Relaxed crystal structures

PbBe2N2 (I4/mcm), relaxed in r2SCAN:
{"group": "I4/mcm", "cell": {"a": 5.598, "c": 7.814}, "sites": [["Pb", "4a", 0, 0, 0.25], ["Be", "8h", 0.1292, 0.6292, 0], ["N", "8h", 0.3334, 0.8334, 0]]}
